Relaxed structures from a DFT study of O on C's site at the C core of the basal 90° Shockley partial in SiC (P63mc)

They can include metastable forms and reference structures, such as a clean host or a free molecule. Learned potentials proposed many of the starting structures, and made any amorphous part.

The defect in the dipole's cell (C447OSi448), relaxed in r2SCAN:
896
Lattice="19.5527 -20.1928 -1.5565 17.7566 20.1928 1.5522 0 0 12.3107" pbc="T T T"
C 8.883 -5.498 -0.082
Si 10.624 -4.942 -0.07
C 17.58 -17.965 -0.015
Si 19.371 -17.342 -0.009
C 19.455 -15.449 -0.011
Si 15.939 -14.794 -0.012
Si 21.244 -14.824 -0.011
C 15.97 -12.903 -0.013
C 21.284 -12.921 -0.012
Si 14.206 -12.274 -0.014
Si 19.512 -12.287 -0.012
Si 24.854 -12.311 -0.018
C 14.203 -10.399 -0.016
C 19.52 -10.395 -0.012
C 24.865 -10.399 -0.013
Si 12.428 -9.789 -0.019
Si 17.742 -9.764 -0.012
Si 23.084 -9.756 -0.011
Si 28.433 -9.761 -0.014
C 12.408 -7.911 -0.028
C 17.719 -7.872 -0.011
C 23.075 -7.845 -0.009
C 28.441 -7.832 -0.008
Si 8.879 -7.364 -0.046
Si 14.173 -7.283 -0.016
Si 19.489 -7.24 -0.009
Si 24.857 -7.198 -0.007
Si 30.234 -7.206 -0.016
C 14.126 -5.408 -0.011
C 19.434 -5.35 -0.006
C 24.829 -5.286 -0.002
C 30.26 -5.288 -0.02
Si 5.404 -4.817 -0.029
Si 15.872 -4.745 -0.004
Si 21.2 -4.706 -0.007
Si 32.081 -4.689 -0.012
Si 26.618 -4.618 0.032
C 5.493 -2.931 -0.025
C 15.761 -2.855 0.005
C 21.085 -2.811 -0.009
C 32.164 -2.783 -0.017
Si 3.79 -2.24 0.008
Si 13.977 -2.241 0.02
Si 19.264 -2.197 -0.002
Si 24.642 -2.116 0.013
Si 30.375 -2.107 -0.029
C 13.789 -0.358 0.04
C 19.063 -0.311 -0.002
C 36.012 -0.303 -0.007
C 26.564 -2.684 0.092
C 4.056 -0.348 0.07
Si 5.931 0.243 0.124
Si 11.998 0.233 0.087
Si 27.17 0.537 0.371
Si 9.4 0.21 1.216
C 8.113 -3.038 1.329
Si 25.08 0.534 1.405
C 8.964 2.092 1.417
C 20.232 -17.98 1.532
C 22.12 -15.467 1.53
C 16.807 -15.431 1.526
Si 23.921 -14.852 1.524
Si 18.585 -14.808 1.527
C 13.325 -12.881 1.525
C 18.623 -12.912 1.526
C 23.954 -12.94 1.523
Si 16.856 -12.28 1.525
Si 22.179 -12.296 1.526
C 11.547 -10.408 1.52
C 16.859 -10.397 1.525
C 22.19 -10.395 1.527
C 27.539 -10.409 1.524
Si 9.772 -9.808 1.517
Si 15.084 -9.774 1.524
Si 20.408 -9.761 1.528
Si 25.76 -9.755 1.526
C 9.761 -7.939 1.501
C 15.061 -7.892 1.521
C 20.39 -7.862 1.53
C 25.761 -7.832 1.531
Si 11.521 -7.31 1.507
Si 16.823 -7.253 1.527
Si 22.166 -7.225 1.53
Si 27.548 -7.188 1.536
C 6.257 -5.458 1.506
C 11.484 -5.412 1.489
C 16.769 -5.369 1.532
C 22.117 -5.331 1.533
C 27.556 -5.268 1.548
Si 8.028 -4.889 1.454
Si 13.238 -4.768 1.521
Si 18.524 -4.723 1.533
Si 23.891 -4.676 1.535
Si 29.384 -4.656 1.533
C 2.89 -2.873 1.537
C 13.176 -2.901 1.532
C 18.41 -2.832 1.536
C 23.775 -2.782 1.537
C 29.455 -2.759 1.533
Si 6.386 -2.361 1.51
Si 21.938 -2.175 1.535
Si 33.117 -2.173 1.526
C 1.345 -0.318 1.55
C 21.695 -0.293 1.532
C 33.361 -0.28 1.5
Si 19.895 0.328 1.543
Si 35.162 0.337 1.523
Si 29.927 0.395 1.524
C 14.385 2.196 1.549
C 19.726 2.221 1.545
Si 10.765 2.746 1.537
Si 5.183 2.795 1.546
Si 16.155 2.828 1.549
Si 21.469 2.864 1.541
Si 31.858 2.894 1.543
C 5.25 4.696 1.537
C 10.69 4.656 1.536
C 16.071 4.719 1.545
C 21.397 4.75 1.545
C 31.921 4.781 1.541
Si 7.059 5.305 1.512
Si 12.471 5.315 1.545
Si 17.84 5.357 1.544
Si 23.147 5.403 1.55
Si 28.426 5.458 1.546
C 7.078 7.228 1.529
C 12.444 7.228 1.543
C 17.799 7.253 1.543
C 23.118 7.282 1.544
C 28.426 7.324 1.539
Si 10.655 7.853 1.541
Si 16.013 7.871 1.544
Si 21.341 7.886 1.543
Si 26.65 7.915 1.544
C 10.657 9.773 1.543
C 16.007 9.766 1.544
C 21.328 9.764 1.54
C 26.643 9.778 1.533
Si 14.229 10.403 1.545
Si 19.556 10.395 1.542
Si 24.865 10.38 1.535
C 14.251 12.31 1.547
C 19.57 12.286 1.542
C 24.863 12.252 1.528
Si 16.039 12.93 1.546
Si 21.344 12.896 1.538
C 16.095 14.824 1.548
C 21.388 14.779 1.538
Si 17.891 15.449 1.547
Si 16.602 -2.213 1.55
Si 27.661 -2.093 1.608
C 11.136 -0.327 1.593
C 16.409 -0.329 1.554
Si 3.152 0.302 1.567
Si 14.6 0.309 1.594
C 3.354 2.193 1.551
C 30.084 2.289 1.557
C 24.912 2.386 1.552
Si 26.663 2.991 1.601
C 26.666 4.847 1.572
C 18.005 17.346 1.553
Si 16.256 17.995 1.551
C 28.157 -0.239 1.737
C 6.749 -0.529 1.756
Si 11.652 -2.029 2.099
C 8.28 -0.536 2.479
Si 8.804 -2.363 2.903
C 12.41 -7.91 3.042
Si 8.874 -7.349 3.041
C 8.866 -5.495 3.011
Si 10.597 -4.832 3.043
Si 24.682 -2.12 3.046
C 24.411 -0.237 3.002
C 30.821 -0.248 3.014
Si 7.943 2.718 2.977
C 7.956 4.641 3.03
C 17.575 -17.964 3.065
Si 19.367 -17.341 3.069
C 19.453 -15.448 3.067
Si 15.95 -14.78 3.066
Si 21.242 -14.823 3.067
C 15.976 -12.895 3.065
C 21.282 -12.921 3.065
Si 14.207 -12.274 3.065
Si 19.511 -12.287 3.066
Si 24.856 -12.313 3.06
C 14.203 -10.399 3.062
C 19.519 -10.395 3.066
C 24.866 -10.4 3.065
Si 12.429 -9.787 3.054
Si 17.741 -9.765 3.065
Si 23.084 -9.756 3.067
Si 28.432 -9.761 3.066
C 17.718 -7.873 3.066
C 23.075 -7.845 3.069
C 28.441 -7.831 3.075
Si 14.171 -7.275 3.056
Si 19.487 -7.24 3.068
Si 24.858 -7.2 3.069
Si 30.234 -7.206 3.076
C 14.124 -5.402 3.054
C 19.432 -5.352 3.072
C 24.831 -5.289 3.07
C 30.262 -5.288 3.084
Si 5.409 -4.821 3.059
Si 15.869 -4.732 3.07
Si 21.197 -4.707 3.071
Si 32.087 -4.697 3.074
Si 26.621 -4.621 3.077
C 10.499 -2.994 3.095
C 5.509 -2.944 3.058
C 15.769 -2.848 3.086
C 21.079 -2.816 3.072
C 32.183 -2.802 3.078
C 26.572 -2.688 3.079
Si 3.791 -2.249 3.072
Si 13.953 -2.201 3.111
Si 19.261 -2.199 3.077
Si 30.413 -2.111 3.07
C 3.974 -0.352 3.107
C 13.78 -0.305 3.141
C 19.05 -0.314 3.076
C 36.002 -0.302 3.074
Si 5.766 0.238 3.145
Si 0.504 0.321 3.092
Si 17.248 0.312 3.09
Si 22.555 0.359 3.051
Si 32.564 0.361 3.051
C 6.069 2.128 3.068
C 11.67 2.122 3.109
C 17.07 2.207 3.087
C 22.355 2.247 3.083
C 32.711 2.256 3.075
C 27.528 2.377 3.148
Si 2.488 2.83 3.093
Si 13.45 2.782 3.1
Si 18.825 2.843 3.082
Si 24.071 2.929 3.101
Si 34.486 2.871 3.076
Si 29.277 2.999 3.092
C 13.38 4.687 3.086
C 18.742 4.732 3.082
C 24.031 4.801 3.1
C 29.3 4.852 3.081
Si 9.762 5.277 3.071
Si 15.158 5.338 3.086
Si 20.501 5.373 3.083
Si 25.783 5.444 3.105
Si 31.07 5.437 3.08
C 9.758 7.208 3.078
C 15.123 7.242 3.083
C 20.463 7.263 3.081
C 25.769 7.311 3.087
Si 7.979 7.862 3.072
Si 13.333 7.861 3.084
Si 18.683 7.879 3.081
Si 23.993 7.902 3.082
Si 29.31 7.919 3.078
C 13.332 9.769 3.084
C 18.672 9.766 3.081
C 23.982 9.769 3.075
Si 11.552 10.419 3.083
Si 16.898 10.4 3.082
Si 22.209 10.388 3.078
C 11.568 12.344 3.086
C 16.918 12.298 3.083
C 22.215 12.27 3.075
Si 18.698 12.917 3.082
Si 23.987 12.864 3.069
Si 13.366 12.951 3.084
C 18.753 14.807 3.084
C 13.411 14.852 3.085
Si 20.537 15.426 3.08
Si 15.221 15.467 3.086
C 15.329 17.366 3.087
Si 18.912 17.979 3.092
Si 11.867 0.163 3.215
Si 27.876 0.564 3.443
Si 8.339 0.214 4.306
Si 8.016 -4.868 4.549
C 8.047 -3.008 4.491
Si 29.971 0.541 4.472
C 8.796 2.081 4.508
C 20.231 -17.979 4.606
Si 22.039 -17.36 4.611
C 22.12 -15.465 4.604
C 16.805 -15.434 4.605
Si 23.921 -14.851 4.599
Si 18.584 -14.809 4.606
C 13.322 -12.888 4.604
C 18.622 -12.912 4.605
C 23.954 -12.94 4.599
Si 16.856 -12.28 4.605
Si 22.179 -12.296 4.603
C 11.55 -10.407 4.595
C 16.858 -10.396 4.604
C 22.19 -10.395 4.605
C 27.538 -10.41 4.602
Si 9.772 -9.809 4.593
Si 15.083 -9.772 4.601
Si 20.409 -9.76 4.605
Si 25.76 -9.754 4.604
C 9.763 -7.947 4.576
C 15.058 -7.889 4.598
C 20.391 -7.86 4.607
C 25.76 -7.83 4.609
Si 11.525 -7.318 4.581
Si 16.821 -7.253 4.604
Si 22.169 -7.222 4.608
Si 27.543 -7.179 4.614
C 6.254 -5.465 4.59
C 11.505 -5.461 4.564
C 16.767 -5.37 4.608
C 22.124 -5.325 4.61
C 27.534 -5.244 4.626
Si 13.248 -4.792 4.602
Si 18.522 -4.724 4.611
Si 23.902 -4.669 4.608
Si 29.338 -4.605 4.609
C 2.895 -2.867 4.614
C 13.198 -2.932 4.638
C 18.413 -2.833 4.618
C 23.809 -2.766 4.6
C 29.337 -2.63 4.605
Si 6.374 -2.298 4.606
Si 11.448 -2.307 4.568
Si 16.611 -2.215 4.621
Si 21.948 -2.173 4.605
Si 33.128 -2.174 4.608
C 1.361 -0.318 4.639
C 16.423 -0.33 4.638
C 21.695 -0.293 4.582
C 33.362 -0.281 4.606
Si 14.625 0.309 4.646
Si 19.893 0.327 4.605
Si 35.16 0.338 4.616
Si 25.119 0.386 4.601
C 3.369 2.187 4.635
C 14.404 2.197 4.64
C 19.721 2.22 4.62
C 24.959 2.285 4.633
C 30.142 2.391 4.62
Si 10.693 2.684 4.602
Si 5.203 2.78 4.629
Si 16.164 2.831 4.628
Si 21.462 2.864 4.619
Si 31.892 2.937 4.616
C 10.655 4.624 4.619
C 5.257 4.685 4.617
C 16.076 4.72 4.623
C 21.394 4.751 4.621
C 26.663 4.834 4.647
C 31.941 4.81 4.617
Si 7.066 5.293 4.592
Si 12.453 5.297 4.62
Si 17.842 5.359 4.622
Si 23.141 5.415 4.626
Si 28.426 5.448 4.629
C 7.081 7.221 4.607
C 12.436 7.218 4.621
C 17.801 7.254 4.621
C 23.115 7.29 4.622
C 28.426 7.317 4.619
Si 10.653 7.854 4.618
Si 16.014 7.872 4.621
Si 21.339 7.889 4.62
Si 26.651 7.914 4.622
C 10.657 9.773 4.621
C 16.007 9.767 4.621
C 21.327 9.767 4.617
C 26.642 9.775 4.61
Si 14.229 10.405 4.622
Si 19.556 10.396 4.62
Si 24.865 10.38 4.613
C 24.861 12.249 4.606
C 14.251 12.313 4.623
C 19.57 12.286 4.62
Si 16.039 12.931 4.622
Si 21.344 12.896 4.617
C 16.095 14.825 4.624
C 21.389 14.778 4.616
Si 17.891 15.451 4.623
C 18.005 17.349 4.629
Si 16.253 17.995 4.628
Si 27.38 -2.064 4.674
C 6.588 -0.404 4.686
Si 3.181 0.296 4.665
Si 26.669 2.973 4.675
C 26.895 -0.232 4.799
C 10.984 -0.517 4.871
C 9.461 -0.543 5.547
Si 8.988 -2.385 5.959
C 17.58 -17.965 6.14
Si 19.371 -17.342 6.146
C 19.455 -15.449 6.145
Si 15.94 -14.794 6.143
Si 21.244 -14.824 6.144
C 15.97 -12.904 6.142
C 21.284 -12.921 6.143
Si 14.206 -12.274 6.141
Si 19.512 -12.287 6.143
Si 24.854 -12.311 6.138
C 14.204 -10.401 6.139
C 19.52 -10.395 6.143
C 24.865 -10.399 6.143
Si 12.429 -9.79 6.135
Si 17.742 -9.764 6.143
Si 23.084 -9.756 6.144
Si 28.432 -9.761 6.141
C 12.41 -7.918 6.126
C 17.718 -7.872 6.143
C 23.075 -7.845 6.147
C 28.441 -7.831 6.148
Si 8.882 -7.351 6.111
Si 14.171 -7.284 6.139
Si 19.488 -7.24 6.146
Si 24.857 -7.198 6.148
Si 30.234 -7.206 6.139
C 8.891 -5.503 6.08
C 14.128 -5.413 6.145
C 19.433 -5.35 6.149
C 30.26 -5.288 6.135
Si 10.647 -4.867 6.116
Si 5.404 -4.814 6.127
Si 15.871 -4.746 6.148
Si 21.199 -4.706 6.148
Si 32.081 -4.689 6.143
C 10.666 -3.042 6.131
C 5.485 -2.928 6.13
C 21.085 -2.811 6.148
C 32.164 -2.783 6.138
Si 30.375 -2.107 6.126
C 24.235 -0.261 6.105
C 36.012 -0.303 6.148
C 30.643 -0.215 6.079
Si 22.491 0.35 6.131
Si 32.497 0.372 6.124
Si 7.956 2.721 6.096
C 7.959 4.644 6.131
Si 23.988 12.863 6.148
C 24.828 -5.286 6.153
Si 26.618 -4.618 6.187
C 15.776 -2.856 6.164
C 26.564 -2.684 6.247
Si 13.992 -2.253 6.162
Si 3.787 -2.238 6.162
Si 19.264 -2.197 6.155
Si 24.641 -2.116 6.169
C 13.786 -0.361 6.181
C 4.054 -0.347 6.226
C 19.063 -0.312 6.16
Si 11.988 0.236 6.233
Si 0.5 0.322 6.166
Si 17.25 0.31 6.175
C 6.1 2.139 6.186
C 11.692 2.128 6.155
C 17.072 2.205 6.17
C 22.347 2.246 6.153
C 32.699 2.257 6.154
C 27.516 2.354 6.226
Si 13.467 2.801 6.162
Si 18.827 2.841 6.163
Si 24.066 2.933 6.155
Si 29.269 2.947 6.174
Si 34.482 2.868 6.157
C 13.383 4.694 6.162
C 18.742 4.73 6.161
C 24.029 4.803 6.158
C 29.294 4.821 6.166
Si 9.761 5.283 6.15
Si 15.161 5.341 6.16
Si 20.501 5.372 6.161
Si 25.783 5.442 6.179
Si 31.064 5.426 6.158
C 9.759 7.212 6.157
C 15.124 7.243 6.16
C 20.463 7.262 6.16
C 25.769 7.31 6.163
Si 7.979 7.862 6.15
Si 13.334 7.86 6.158
Si 18.683 7.878 6.16
Si 23.993 7.901 6.161
Si 29.311 7.922 6.155
C 13.333 9.766 6.16
C 18.672 9.766 6.159
C 23.982 9.768 6.154
Si 11.555 10.414 6.16
Si 16.897 10.399 6.16
Si 22.209 10.388 6.156
C 11.574 12.333 6.164
C 16.918 12.298 6.161
C 22.215 12.268 6.154
Si 13.368 12.949 6.164
Si 18.698 12.918 6.159
C 13.417 14.848 6.167
C 18.753 14.809 6.161
Si 20.539 15.429 6.158
Si 15.224 15.466 6.164
C 15.336 17.364 6.168
Si 18.915 17.98 6.17
Si 5.932 0.243 6.277
Si 27.171 0.538 6.526
Si 9.397 0.206 7.367
C 8.067 -3.032 7.504
Si 8.025 -4.878 7.595
Si 25.08 0.534 7.56
C 8.967 2.095 7.58
C 20.232 -17.98 7.688
C 22.12 -15.467 7.685
C 16.807 -15.432 7.681
Si 23.921 -14.852 7.679
Si 18.585 -14.808 7.682
C 13.326 -12.882 7.68
C 18.623 -12.912 7.682
C 23.954 -12.94 7.679
Si 16.857 -12.281 7.68
Si 22.179 -12.296 7.682
C 11.549 -10.41 7.675
C 16.86 -10.398 7.68
C 22.19 -10.395 7.683
C 27.539 -10.409 7.68
Si 9.772 -9.809 7.672
Si 15.085 -9.777 7.679
Si 20.408 -9.761 7.683
Si 25.76 -9.755 7.682
C 9.764 -7.944 7.657
C 15.062 -7.895 7.678
C 20.39 -7.862 7.685
C 25.761 -7.832 7.686
Si 11.528 -7.325 7.667
Si 16.823 -7.255 7.683
Si 22.166 -7.225 7.686
Si 27.548 -7.188 7.691
C 6.254 -5.459 7.662
C 11.508 -5.465 7.667
C 16.769 -5.37 7.688
C 22.117 -5.331 7.688
C 27.556 -5.268 7.703
Si 13.241 -4.785 7.677
Si 18.524 -4.725 7.689
Si 23.891 -4.676 7.69
Si 29.384 -4.656 7.688
C 2.887 -2.872 7.693
C 13.165 -2.895 7.705
C 18.409 -2.832 7.697
C 23.776 -2.782 7.693
C 29.455 -2.758 7.688
Si 6.37 -2.36 7.672
Si 11.394 -2.308 7.654
Si 16.605 -2.215 7.703
Si 21.938 -2.175 7.691
Si 33.118 -2.173 7.681
C 1.345 -0.317 7.706
C 16.392 -0.33 7.721
C 21.696 -0.292 7.689
C 33.361 -0.28 7.655
Si 3.152 0.302 7.723
Si 14.569 0.285 7.74
Si 19.898 0.329 7.7
Si 35.162 0.337 7.678
Si 29.927 0.395 7.679
C 3.354 2.193 7.707
C 14.383 2.178 7.715
C 19.728 2.221 7.701
C 30.084 2.289 7.712
C 24.912 2.387 7.707
Si 5.184 2.795 7.702
Si 10.754 2.756 7.679
Si 16.156 2.821 7.706
Si 21.47 2.865 7.697
Si 31.858 2.894 7.698
C 5.25 4.695 7.694
C 10.689 4.659 7.694
C 16.068 4.713 7.701
C 21.397 4.75 7.701
C 26.666 4.847 7.727
C 31.921 4.781 7.696
Si 7.059 5.303 7.669
Si 12.47 5.317 7.699
Si 17.838 5.355 7.699
Si 23.147 5.403 7.705
Si 28.427 5.459 7.701
C 7.078 7.227 7.686
C 12.443 7.228 7.699
C 17.798 7.251 7.698
C 23.118 7.282 7.7
C 28.426 7.324 7.693
Si 10.654 7.854 7.697
Si 16.012 7.87 7.699
Si 21.341 7.886 7.698
Si 26.651 7.914 7.699
C 10.657 9.773 7.699
C 16.007 9.766 7.699
C 21.328 9.764 7.695
C 26.643 9.775 7.688
Si 14.229 10.403 7.7
Si 19.556 10.395 7.697
Si 24.867 10.382 7.69
C 24.865 12.25 7.684
C 14.251 12.31 7.702
C 19.57 12.286 7.697
Si 16.039 12.93 7.701
Si 21.344 12.897 7.693
C 16.096 14.824 7.703
C 21.387 14.779 7.693
Si 17.891 15.45 7.701
C 18.007 17.346 7.707
Si 16.257 17.995 7.705
Si 27.661 -2.093 7.763
C 11.152 -0.42 7.757
Si 26.663 2.991 7.757
C 6.743 -0.526 7.915
C 28.157 -0.239 7.893
C 8.273 -0.532 8.635
Si 8.798 -2.358 9.039
Si 7.947 2.71 9.136
C 17.575 -17.964 9.22
Si 19.367 -17.341 9.224
C 19.453 -15.448 9.222
Si 15.95 -14.781 9.221
Si 21.242 -14.823 9.222
C 15.977 -12.897 9.221
C 21.282 -12.921 9.221
Si 14.208 -12.277 9.221
Si 19.511 -12.288 9.221
Si 24.855 -12.313 9.215
C 14.206 -10.404 9.218
C 19.519 -10.396 9.222
C 24.866 -10.4 9.22
Si 12.432 -9.796 9.213
Si 17.741 -9.766 9.221
Si 23.084 -9.757 9.222
Si 28.432 -9.761 9.222
C 12.416 -7.925 9.204
C 17.718 -7.874 9.222
C 23.076 -7.846 9.224
C 28.441 -7.831 9.23
Si 8.879 -7.346 9.188
Si 14.174 -7.285 9.213
Si 19.488 -7.241 9.224
Si 24.858 -7.2 9.225
Si 30.234 -7.206 9.232
C 8.874 -5.484 9.16
C 14.129 -5.407 9.216
C 19.433 -5.352 9.228
C 24.831 -5.289 9.226
C 30.262 -5.288 9.24
Si 5.403 -4.822 9.209
Si 10.612 -4.838 9.172
Si 15.873 -4.746 9.227
Si 21.198 -4.708 9.227
Si 32.087 -4.697 9.229
Si 26.621 -4.621 9.232
C 5.493 -2.944 9.219
C 10.565 -2.943 9.189
C 15.758 -2.854 9.246
C 21.079 -2.816 9.229
C 32.183 -2.802 9.233
C 26.572 -2.688 9.235
Si 3.782 -2.249 9.231
Si 13.968 -2.249 9.248
Si 19.261 -2.198 9.234
Si 24.683 -2.12 9.201
Si 30.413 -2.111 9.225
C 19.048 -0.314 9.232
C 36.001 -0.302 9.23
C 24.413 -0.237 9.157
C 30.821 -0.248 9.169
Si 0.504 0.321 9.248
Si 17.247 0.312 9.246
Si 22.557 0.36 9.206
Si 32.564 0.361 9.206
C 6.07 2.127 9.227
C 17.073 2.206 9.242
C 22.357 2.247 9.238
C 32.711 2.256 9.231
Si 2.488 2.83 9.248
Si 18.827 2.844 9.237
Si 34.486 2.871 9.231
Si 29.277 2.999 9.247
C 7.956 4.635 9.19
C 13.376 4.68 9.241
C 18.742 4.731 9.238
C 29.3 4.852 9.236
Si 9.76 5.277 9.226
Si 15.157 5.335 9.241
Si 20.501 5.373 9.238
Si 31.071 5.437 9.235
C 9.758 7.207 9.234
C 15.122 7.239 9.239
C 20.463 7.262 9.237
C 25.77 7.311 9.243
Si 7.978 7.862 9.228
Si 13.332 7.861 9.239
Si 18.683 7.878 9.237
Si 23.993 7.902 9.238
Si 29.311 7.918 9.233
C 13.332 9.768 9.24
C 18.671 9.765 9.236
C 23.982 9.769 9.23
Si 11.553 10.419 9.238
Si 16.897 10.399 9.238
Si 22.209 10.389 9.233
C 11.568 12.344 9.241
C 16.918 12.298 9.239
C 22.215 12.269 9.231
Si 18.697 12.917 9.237
Si 23.987 12.866 9.221
Si 13.366 12.951 9.24
C 18.752 14.807 9.239
C 13.412 14.852 9.24
Si 20.535 15.426 9.235
Si 15.222 15.467 9.241
C 15.329 17.366 9.242
Si 18.91 17.979 9.248
C 3.974 -0.352 9.265
C 13.699 -0.371 9.306
Si 5.767 0.239 9.302
Si 11.829 0.213 9.342
C 11.663 2.111 9.256
C 27.528 2.377 9.303
Si 13.457 2.781 9.253
Si 24.072 2.929 9.257
C 24.032 4.801 9.255
Si 25.783 5.444 9.26
Si 27.876 0.564 9.598
Si 8.342 0.191 10.458
C 8.05 -3.019 10.634
Si 29.971 0.541 10.627
Si 9.772 -9.812 10.747
C 9.763 -7.946 10.729
Si 11.528 -7.333 10.731
C 6.25 -5.468 10.742
C 11.503 -5.454 10.718
Si 8.005 -4.878 10.686
Si 11.416 -2.369 10.706
C 21.697 -0.293 10.736
C 8.802 2.058 10.671
Si 7.065 5.292 10.748
C 20.231 -17.979 10.762
Si 22.037 -17.36 10.766
C 22.119 -15.465 10.76
C 16.805 -15.434 10.76
Si 23.92 -14.85 10.754
Si 18.584 -14.809 10.762
C 13.322 -12.888 10.76
C 18.623 -12.913 10.761
C 23.953 -12.939 10.754
Si 16.857 -12.28 10.761
Si 22.179 -12.295 10.758
C 11.549 -10.408 10.753
C 16.859 -10.397 10.76
C 22.19 -10.395 10.76
C 27.538 -10.411 10.757
Si 15.084 -9.775 10.757
Si 20.409 -9.76 10.761
Si 25.76 -9.754 10.76
C 15.06 -7.891 10.755
C 20.392 -7.86 10.762
C 25.76 -7.83 10.764
Si 16.823 -7.255 10.761
Si 22.169 -7.223 10.763
Si 27.544 -7.179 10.77
C 16.768 -5.37 10.766
C 22.124 -5.325 10.765
C 27.534 -5.244 10.782
Si 13.254 -4.809 10.758
Si 18.524 -4.725 10.767
Si 23.903 -4.669 10.763
Si 29.339 -4.605 10.765
C 2.892 -2.867 10.773
C 13.146 -2.931 10.794
C 18.407 -2.833 10.772
C 23.81 -2.766 10.755
C 29.338 -2.63 10.761
Si 6.365 -2.303 10.753
Si 16.607 -2.214 10.782
Si 21.95 -2.173 10.76
Si 33.128 -2.174 10.764
Si 27.38 -2.064 10.83
C 6.594 -0.411 10.847
C 1.36 -0.318 10.795
C 16.407 -0.329 10.784
C 33.362 -0.282 10.761
Si 3.179 0.297 10.821
Si 14.599 0.29 10.805
Si 19.896 0.329 10.759
Si 35.16 0.338 10.772
Si 25.12 0.387 10.756
C 3.368 2.187 10.79
C 14.401 2.182 10.784
C 19.723 2.221 10.774
C 24.959 2.285 10.788
C 30.142 2.391 10.776
Si 10.689 2.683 10.766
Si 5.202 2.781 10.785
Si 16.165 2.825 10.781
Si 21.464 2.865 10.774
Si 31.892 2.937 10.772
Si 26.669 2.973 10.83
C 10.655 4.617 10.771
C 5.256 4.685 10.773
C 16.073 4.716 10.778
C 21.395 4.751 10.776
C 26.663 4.834 10.803
C 31.941 4.809 10.772
Si 12.453 5.297 10.776
Si 17.841 5.357 10.777
Si 23.141 5.416 10.781
Si 28.426 5.447 10.784
C 7.08 7.22 10.763
C 12.435 7.217 10.775
C 17.8 7.252 10.776
C 23.115 7.29 10.777
C 28.426 7.316 10.775
Si 10.652 7.854 10.773
Si 16.014 7.871 10.776
Si 21.339 7.889 10.775
Si 26.651 7.913 10.778
C 10.657 9.773 10.776
C 16.007 9.766 10.776
C 21.326 9.766 10.772
C 26.643 9.774 10.765
Si 14.229 10.405 10.777
Si 19.555 10.395 10.774
Si 24.867 10.382 10.767
C 14.25 12.312 10.778
C 19.569 12.286 10.775
C 24.865 12.253 10.76
Si 16.039 12.931 10.778
Si 21.343 12.895 10.771
C 16.095 14.825 10.779
C 21.385 14.777 10.771
Si 17.89 15.451 10.779
C 18.004 17.349 10.786
Si 16.253 17.995 10.784
C 11.025 -0.59 11.032
C 26.896 -0.232 10.955
C 9.491 -0.618 11.678
O 10.517 -3.186 12.017
Si 8.938 -2.395 12.095
C 30.643 -0.216 12.234
C 24.235 -0.261 12.26
Si 0.499 0.323 12.322
Si 17.251 0.311 12.324
Si 22.491 0.35 12.286
Si 32.497 0.371 12.279
C 6.099 2.137 12.341
C 11.694 2.121 12.299
C 17.071 2.206 12.321
C 22.347 2.246 12.309
C 32.699 2.257 12.309
Si 7.955 2.718 12.253
Si 13.469 2.801 12.313
Si 18.827 2.841 12.317
Si 24.066 2.933 12.31
Si 29.269 2.947 12.33
Si 34.482 2.868 12.312
C 7.959 4.641 12.284
C 13.383 4.694 12.314
C 18.742 4.73 12.316
C 24.029 4.803 12.313
C 29.294 4.821 12.322
Si 9.762 5.279 12.307
Si 15.161 5.341 12.315
Si 20.501 5.372 12.316
Si 25.783 5.442 12.334
Si 31.064 5.425 12.313
C 9.759 7.209 12.311
C 15.124 7.243 12.315
C 20.463 7.262 12.315
C 25.769 7.31 12.319
Si 7.979 7.861 12.305
Si 13.334 7.859 12.314
Si 18.683 7.878 12.315
Si 23.993 7.901 12.315
Si 29.311 7.92 12.311
C 13.333 9.766 12.314
C 18.671 9.765 12.314
C 23.982 9.77 12.308
Si 11.555 10.414 12.316
Si 16.897 10.399 12.315
Si 22.208 10.387 12.31
C 11.574 12.332 12.319
C 16.917 12.298 12.316
C 22.214 12.267 12.309
Si 13.368 12.949 12.319
Si 18.698 12.918 12.314
Si 23.985 12.86 12.299
C 13.417 14.848 12.322
C 18.752 14.809 12.316
Si 20.537 15.429 12.314
Si 15.224 15.466 12.32
C 15.335 17.364 12.323
Si 18.913 17.98 12.328
C 27.516 2.354 12.382
